Relaxed structures: Fm-3m NaF(100) on Pnma CaSc2O4(100)

7 cells of NaF(100) on 2 of CaSc2O4(100), with [011] along [010]; the film is strained by −1.3% and −2.3% in the plane and +0.9% along its normal. The learned potential PET-MAD placed the film on the substrate, for up to three pairs of terminations. DFT then relaxed up to 6 Å on each side of the interface, with the rest of the substrate held and the rest of the film rigid, and the same atoms of each slab alone.

The interface (16 Ca, 56 F, 56 Na, 64 O and 32 Sc atoms), relaxed in r2SCAN+rVV10:
224
Lattice="3.1395 0 0 0 22.2066 0 0 0 50.4" pbc="T T F"
Ca 2.359 9.276 7.016
Ca 2.359 20.379 7.016
O 0.787 7.644 7.154
O 0.787 18.747 7.154
O 0.787 10.876 7.718
O 0.787 21.979 7.718
O 2.355 4.758 8.324
Sc 2.355 6.735 8.313
O 2.355 15.861 8.324
Sc 2.355 17.838 8.313
Sc 2.354 1.167 8.422
Sc 2.354 12.27 8.422
O 0.785 2.292 8.889
O 0.785 13.395 8.889
O 2.356 8.765 9.279
O 2.356 19.868 9.279
Sc 0.786 4.314 9.518
Sc 0.786 15.417 9.518
O 0.788 6.429 9.772
O 0.788 17.532 9.772
Sc 0.787 9.883 9.866
Sc 0.787 20.986 9.866
O 2.355 0.263 10.194
O 2.355 11.366 10.194
O 2.354 3.622 10.993
O 2.354 14.725 10.993
Ca 0.784 1.822 11.359
Ca 2.356 7.175 11.395
Ca 0.784 12.925 11.359
Ca 2.356 18.279 11.395
O 0.785 9.201 11.783
O 0.785 20.305 11.783
O 0.785 5.813 12.556
O 0.785 16.916 12.556
O 2.355 0.845 12.974
Sc 2.355 4.363 12.974
O 2.355 11.948 12.974
Sc 2.355 15.466 12.974
Sc 2.355 9.858 13.06
Sc 2.355 20.961 13.06
O 0.785 3.153 13.532
O 0.785 14.257 13.532
O 2.355 7.95 13.924
O 2.355 19.053 13.924
Sc 0.785 1.245 14.396
Sc 0.785 12.349 14.396
Sc 0.785 6.74 14.482
O 0.785 10.259 14.483
Sc 0.785 17.843 14.482
O 0.785 21.362 14.483
O 2.355 5.29 14.9
O 2.355 16.394 14.9
O 2.355 1.916 15.69
O 2.355 13.019 15.69
Ca 0.785 3.852 16.03
Ca 0.785 14.955 16.03
Ca 2.355 9.404 16.137
Ca 2.355 20.507 16.137
O 0.785 7.467 16.477
O 0.785 18.571 16.477
O 0.785 10.842 17.267
O 0.785 21.945 17.267
Sc 2.355 1.189 17.685
O 2.355 4.707 17.685
Sc 2.355 12.292 17.685
O 2.355 15.81 17.685
Sc 2.355 6.797 17.771
Sc 2.355 17.9 17.771
O 0.785 2.398 18.243
O 0.785 13.502 18.243
O 2.355 8.705 18.635
O 2.355 19.808 18.635
Sc 0.785 4.306 19.107
Sc 0.785 15.41 19.107
O 0.785 6.396 19.193
Sc 0.785 9.915 19.193
O 0.785 17.499 19.193
Sc 0.785 21.018 19.193
O 2.355 0.261 19.611
O 2.355 11.364 19.611
O 2.355 3.648 20.378
O 2.355 14.766 20.396
Ca 0.785 1.67 20.728
Ca 0.785 12.766 20.738
Ca 2.355 7.306 20.833
Ca 2.355 18.4 20.832
O 0.785 9.17 21.199
O 0.785 20.297 21.194
O 0.785 5.815 21.994
O 0.785 16.926 22.01
Sc 2.355 4.362 22.315
Sc 2.355 15.471 22.339
O 2.355 0.824 22.364
O 2.355 11.93 22.355
Sc 2.354 9.837 22.588
Sc 2.355 20.941 22.562
O 0.785 3.154 22.846
O 0.785 14.292 22.89
O 2.355 18.975 23.262
O 2.355 7.87 23.351
Sc 0.786 1.191 23.767
Sc 0.785 12.294 23.781
Sc 0.785 6.727 23.878
O 0.785 10.27 23.899
Sc 0.785 17.878 23.862
O 0.785 21.384 23.908
O 2.355 5.244 24.372
O 2.355 16.409 24.444
O 2.355 1.955 25.021
O 2.355 13.084 24.975
Ca 0.785 3.716 25.138
Ca 0.785 14.809 25.192
Na 2.355 9.243 25.683
Na 2.354 20.736 25.677
F 0.785 18.848 25.828
F 0.786 7.304 25.94
Na 2.355 17.715 26.863
Na 2.357 5.996 26.985
F 0.785 10.289 26.984
Na 2.355 11.866 27.027
Na 2.354 1.171 27.11
F 0.784 21.882 27.13
F 0.788 4.42 27.183
F 0.785 16.185 27.204
F 0.785 13.444 27.447
Na 2.355 14.796 27.747
F 2.354 2.071 29.236
Na 0.785 10.061 29.233
F 2.355 18.071 29.236
Na 0.784 3.806 29.309
Na 0.785 19.701 29.437
Na 0.785 0.444 29.509
F 2.355 5.461 29.465
F 2.354 11.695 29.52
F 2.355 8.495 29.555
Na 0.785 16.527 29.636
Na 0.785 7.003 29.675
Na 0.784 13.209 29.706
F 2.355 21.158 29.714
F 2.354 14.931 29.806
F 0.785 3.75 31.74
Na 2.354 2.182 31.773
Na 2.354 5.345 31.825
Na 2.353 8.555 31.848
Na 2.353 11.645 31.845
F 0.785 0.613 31.85
F 0.785 6.927 31.901
F 0.784 10.107 31.871
F 0.785 13.28 31.926
F 0.785 16.513 31.884
Na 2.354 18.079 31.887
F 0.785 19.605 31.854
Na 2.354 21.217 31.9
Na 2.354 14.87 31.97
Na 0.785 0.598 34.178
F 2.355 2.184 34.178
Na 0.785 3.771 34.178
F 2.355 5.357 34.178
Na 0.785 6.943 34.178
F 2.355 8.529 34.178
Na 0.785 10.115 34.178
F 2.355 11.702 34.178
Na 0.785 13.288 34.178
F 2.355 14.874 34.178
Na 0.785 16.46 34.178
F 2.355 18.046 34.178
Na 0.785 19.633 34.178
F 2.355 21.219 34.178
F 0.785 0.598 36.471
Na 2.355 2.184 36.471
F 0.785 3.771 36.471
Na 2.355 5.357 36.471
F 0.785 6.943 36.471
Na 2.355 8.529 36.471
F 0.785 10.115 36.471
Na 2.355 11.702 36.471
F 0.785 13.288 36.471
Na 2.355 14.874 36.471
F 0.785 16.46 36.471
Na 2.355 18.046 36.471
F 0.785 19.633 36.471
Na 2.355 21.219 36.471
Na 0.785 0.598 38.763
F 2.355 2.184 38.763
Na 0.785 3.771 38.763
F 2.355 5.357 38.763
Na 0.785 6.943 38.763
F 2.355 8.529 38.763
Na 0.785 10.115 38.763
F 2.355 11.702 38.763
Na 0.785 13.288 38.763
F 2.355 14.874 38.763
Na 0.785 16.46 38.763
F 2.355 18.046 38.763
Na 0.785 19.633 38.763
F 2.355 21.219 38.763
F 0.793 0.602 41.064
Na 2.361 2.188 41.071
F 0.793 3.774 41.064
Na 2.361 5.36 41.071
F 0.793 6.947 41.064
Na 2.361 8.532 41.071
F 0.793 10.119 41.064
Na 2.361 11.705 41.071
F 0.793 13.291 41.064
Na 2.361 14.877 41.071
F 0.793 16.464 41.064
Na 2.361 18.049 41.071
F 0.793 19.636 41.064
Na 2.361 21.222 41.071
Na 0.786 0.596 43.358
F 2.357 2.183 43.398
Na 0.786 3.768 43.358
F 2.357 5.355 43.398
Na 0.786 6.94 43.358
F 2.357 8.527 43.398
Na 0.786 10.113 43.358
F 2.357 11.7 43.398
Na 0.786 13.285 43.358
F 2.357 14.872 43.398
Na 0.786 16.457 43.358
F 2.357 18.044 43.398
Na 0.786 19.63 43.358
F 2.357 21.217 43.398

The strained slab of Fm-3m NaF(100) alone (56 F and 56 Na atoms), relaxed in r2SCAN+rVV10:
112
Lattice="3.1395 0 0 0 22.2066 0 0 0 30.24" pbc="T T F"
F 0.787 0.607 7.058
Na 2.356 2.193 7.077
F 0.786 3.779 7.062
Na 2.355 5.365 7.078
F 0.786 6.951 7.059
Na 2.356 8.537 7.075
F 0.786 10.124 7.059
Na 2.356 11.709 7.075
F 0.786 13.296 7.058
Na 2.356 14.88 7.072
F 0.786 16.468 7.056
Na 2.356 18.053 7.072
F 0.787 19.64 7.056
Na 2.356 21.226 7.072
Na 0.785 0.608 9.367
F 2.355 2.194 9.375
Na 0.785 3.779 9.373
F 2.355 5.367 9.376
Na 0.785 6.952 9.37
F 2.355 8.539 9.375
Na 0.785 10.126 9.371
F 2.355 11.712 9.375
Na 0.785 13.298 9.371
F 2.356 14.884 9.374
Na 0.785 16.469 9.369
F 2.355 18.056 9.373
Na 0.785 19.641 9.368
F 2.355 21.228 9.372
F 0.786 0.609 11.678
Na 2.355 2.194 11.68
F 0.786 3.781 11.679
Na 2.355 5.368 11.68
F 0.786 6.954 11.679
Na 2.355 8.54 11.679
F 0.786 10.126 11.679
Na 2.355 11.712 11.68
F 0.786 13.299 11.679
Na 2.355 14.885 11.679
F 0.786 16.471 11.678
Na 2.355 18.057 11.678
F 0.786 19.643 11.678
Na 2.355 21.229 11.678
Na 0.786 0.61 13.983
F 2.355 2.196 13.983
Na 0.786 3.782 13.983
F 2.355 5.368 13.983
Na 0.786 6.955 13.983
F 2.355 8.541 13.983
Na 0.786 10.127 13.983
F 2.355 11.713 13.983
Na 0.786 13.299 13.983
F 2.355 14.886 13.983
Na 0.786 16.472 13.983
F 2.355 18.058 13.983
Na 0.786 19.644 13.983
F 2.355 21.23 13.983
F 0.786 0.61 16.275
Na 2.355 2.196 16.275
F 0.786 3.782 16.275
Na 2.355 5.368 16.275
F 0.786 6.955 16.275
Na 2.355 8.541 16.275
F 0.786 10.127 16.275
Na 2.355 11.713 16.275
F 0.786 13.299 16.275
Na 2.355 14.886 16.275
F 0.786 16.472 16.275
Na 2.355 18.058 16.275
F 0.786 19.644 16.275
Na 2.355 21.23 16.275
Na 0.786 0.61 18.567
F 2.355 2.196 18.567
Na 0.786 3.782 18.567
F 2.355 5.368 18.567
Na 0.786 6.955 18.567
F 2.355 8.541 18.567
Na 0.786 10.127 18.567
F 2.355 11.713 18.567
Na 0.786 13.299 18.567
F 2.355 14.886 18.567
Na 0.786 16.472 18.567
F 2.355 18.058 18.567
Na 0.786 19.644 18.567
F 2.355 21.23 18.567
F 0.793 0.614 20.868
Na 2.361 2.199 20.875
F 0.793 3.786 20.868
Na 2.361 5.372 20.875
F 0.793 6.958 20.868
Na 2.361 8.544 20.875
F 0.793 10.131 20.868
Na 2.361 11.716 20.875
F 0.793 13.303 20.868
Na 2.361 14.889 20.875
F 0.793 16.475 20.868
Na 2.361 18.061 20.875
F 0.793 19.648 20.868
Na 2.361 21.233 20.875
Na 0.786 0.607 23.162
F 2.357 2.194 23.202
Na 0.786 3.78 23.162
F 2.357 5.367 23.202
Na 0.786 6.952 23.162
F 2.357 8.539 23.202
Na 0.786 10.124 23.162
F 2.357 11.711 23.202
Na 0.786 13.297 23.162
F 2.357 14.884 23.202
Na 0.786 16.469 23.162
F 2.357 18.056 23.202
Na 0.786 19.641 23.162
F 2.357 21.228 23.202
